Relaxed surfaces of B2CS (I-42d)

Miller indices refer to the conventional cell with roughly a = 4.2 Å, c = 8.2 Å. A slab's termination, or an adsorbate's site, needn't be the most stable one. Unless it was free, the lattice is the bulk crystal's, which may come from another functional.

A (110) slab (16 B, 8 C and 8 S atoms), relaxed in r2SCAN:
32
Lattice="5.0418 0 0 -1.6277 4.7719 0 0 0 24.2482" pbc="T T F"
S 2.546 0.027 6.757
C 4.136 2.436 7.138
B -0.661 3.884 7.175
B 2.728 1.894 7.402
B 0.162 1.91 8.136
S 5.017 0.03 8.42
C 1.666 2.417 8.41
B 1.587 4.045 8.608
B 2.42 1.647 9.742
C 2.498 0.009 9.893
S 4.212 2.385 9.953
B -0.705 4.329 10.113
B 1.819 4.336 11.181
C 5.014 0.014 11.371
S 1.676 2.393 11.389
B -0.133 1.651 11.592
B -0.946 4.037 12.656
S 2.49 0.007 12.859
C 4.201 2.4 12.877
B 2.632 1.95 13.067
B 0.109 1.943 14.135
S 3.398 4.771 14.295
C 1.684 2.395 14.356
B 1.607 4.033 14.506
B 2.401 1.659 15.64
C 2.48 0.031 15.838
S 4.203 2.416 15.829
B -0.652 4.296 16.112
B 1.914 4.28 16.846
C 4.95 0.05 17.11
B 0.153 1.498 17.073
S 1.732 2.412 17.491

A (102) slab (28 B, 14 C and 14 S atoms), relaxed in r2SCAN:
56
Lattice="4.1489 0 0 0 11.6666 0 0 0 22.7272" pbc="T T F"
S 2.027 1.462 6.683
S 2.011 10.183 6.798
B 1.32 3.159 7.123
C 1.98 4.449 7.063
B 1.464 5.876 7.154
C 1.938 7.305 7.173
B 1.058 0.021 7.359
B 1.116 8.538 7.422
B 3.113 7.494 8.203
S 4.111 2.907 8.405
B 2.811 4.427 8.443
S 4.089 5.851 8.364
C 4.095 8.77 8.438
B 3.356 10.195 8.415
C 4.112 11.656 8.446
B 3.149 1.268 8.667
B 1.044 0.157 9.759
C 2.067 1.435 9.886
B 1.302 2.895 9.901
C 2.044 4.352 9.908
S 2.05 7.269 9.926
B 0.744 8.718 9.932
S 2.056 10.185 9.891
B 1 5.639 10.065
B 3.079 4.542 11.165
S 4.133 2.884 11.35
C 4.108 5.797 11.347
B 2.852 1.424 11.364
B 3.32 7.257 11.364
C 4.108 8.717 11.381
S 4.133 11.631 11.378
B 3.079 9.972 11.562
B 1 8.875 12.662
C 2.067 1.413 12.842
S 2.056 4.33 12.837
B 0.744 5.797 12.795
S 2.05 7.245 12.801
C 2.044 10.163 12.819
B 1.302 11.62 12.826
B 1.044 2.691 12.968
B 3.149 1.58 14.06
C 4.112 2.859 14.281
B 3.356 4.32 14.312
C 4.095 5.744 14.289
B 2.811 10.087 14.285
S 4.111 11.607 14.322
S 4.089 8.663 14.363
B 3.113 7.02 14.524
B 1.116 5.977 15.305
B 1.058 2.827 15.369
C 1.938 7.21 15.555
B 1.464 8.639 15.573
B 1.32 11.355 15.604
C 1.98 10.066 15.665
S 2.011 4.332 15.929
S 2.027 1.386 16.044

A (101) slab (12 B, 6 C and 6 S atoms), relaxed in r2SCAN with the first 8 atoms held:
24
Lattice="4.1489 0 0 -2.0745 4.5953 0 0 0 24.0038" pbc="T T F"
S 0 1.786 10.502
B 2.843 0.403 10.965
S 2.074 3.615 11.428
B 1.037 2.111 12.13
C 2.074 0.849 12.353
B -0.768 4.062 12.816
C 0 2.679 13.279
B 3.112 1.417 13.502
S 0.044 3.586 6.688
S 0.017 0.864 7.632
B -0.965 2.455 7.656
B 1.037 4.01 8.378
C 2.071 2.727 8.691
B 1.311 1.319 9.065
C 0.001 4.549 9.583
B -1.021 3.308 9.824
S 2.087 4.507 14.195
B 0.774 3.11 14.642
S 2.042 1.775 15.215
B 1.013 0.247 15.886
C -0.046 3.545 16.11
B -0.651 2.145 16.422
B 0.983 4.332 16.84
C -0.135 0.786 16.871

A (112) slab (20 B, 10 C and 10 S atoms), relaxed in r2SCAN with the first 16 atoms held:
40
Lattice="5.0418 0 0 0 5.8675 0 0 0 25.5297" pbc="T T F"
B 2.612 1.657 11.572
B 0.091 5.677 11.572
B 4.911 3.124 11.881
B 2.39 4.211 11.881
S 3.335 0 12.323
S 0.814 1.467 12.323
C 3.335 2.934 12.323
C 0.814 4.401 12.323
B 3.426 2.744 13.958
B 0.905 4.591 13.958
B 3.204 0.19 14.267
B 0.683 1.277 14.267
C 1.628 0 14.709
C 4.149 1.467 14.709
S 1.628 2.934 14.709
S 4.149 4.401 14.709
S 1.703 5.729 6.534
B 3.408 5.611 7.096
B 0.849 4.2 7.216
S 4.227 1.409 7.43
B 3.255 3.101 7.373
C 4.252 4.347 7.513
C 1.779 3.109 7.671
B 1.737 2.622 9.128
B 4.338 4.557 9.191
B 4.068 1.247 9.421
B 1.553 0.178 9.701
C 2.501 1.425 9.909
S 5.015 2.895 9.922
C 0 5.86 9.893
S 2.503 4.414 9.954
B 1.68 5.686 16.334
B 4.235 1.658 16.427
B 1.612 2.915 16.492
B 4 4.28 16.712
C 2.364 4.301 17.029
C 5.031 3.022 17.06
S 2.485 1.406 17.249
S 4.977 0.015 17.281
B 1.044 3.913 17.721

A (101) slab (24 B, 12 C and 12 S atoms), relaxed in r2SCAN with the first 20 atoms held:
48
Lattice="5.0418 0 0 -1.6277 7.563 0 0 0 25.1691" pbc="T T F"
B 0.905 1.025 10.502
B 2.612 4.806 10.502
S 4.149 0.403 10.965
S 0.814 4.185 10.965
B 3.204 1.968 11.667
B -0.13 5.749 11.667
C 1.628 1.541 11.89
C 3.335 5.323 11.89
B 0.683 2.811 12.353
B 2.39 6.592 12.353
C 4.149 2.679 12.816
C 0.814 6.461 12.816
B 1.718 0.362 13.039
B 3.426 4.144 13.039
S 4.962 0.036 13.741
S 1.628 3.817 13.741
B 4.239 1.795 14.204
B 0.905 5.577 14.204
S 2.442 1.174 14.667
S -0.893 4.955 14.667
S -0.943 7.177 7.031
B 0.868 7.109 7.52
B 1.191 5.478 8.049
B -0.17 0.942 8.103
C 3.286 0.75 8.177
C -0.034 4.601 8.223
B 3.806 5.537 8.263
B 2.322 1.857 8.767
C 0.77 1.905 8.979
C 2.464 5.644 9.09
B 0.067 3.385 9.223
B 1.785 7.103 9.437
S 3.304 3.038 9.952
S -0.03 6.879 10.081
B 3.171 6.502 15.336
B 1.501 2.715 15.364
C -0.062 2.304 15.622
C 1.619 6.105 15.595
B 4.039 3.558 16.121
B 0.715 7.395 16.123
C 2.45 3.559 16.311
C -0.893 7.266 16.524
B -0.181 1.027 16.586
B 1.701 4.919 16.819
S 3.225 0.971 17.505
B -1.117 6.112 17.537
S -0.066 4.527 17.577
S 2.439 5.763 18.48
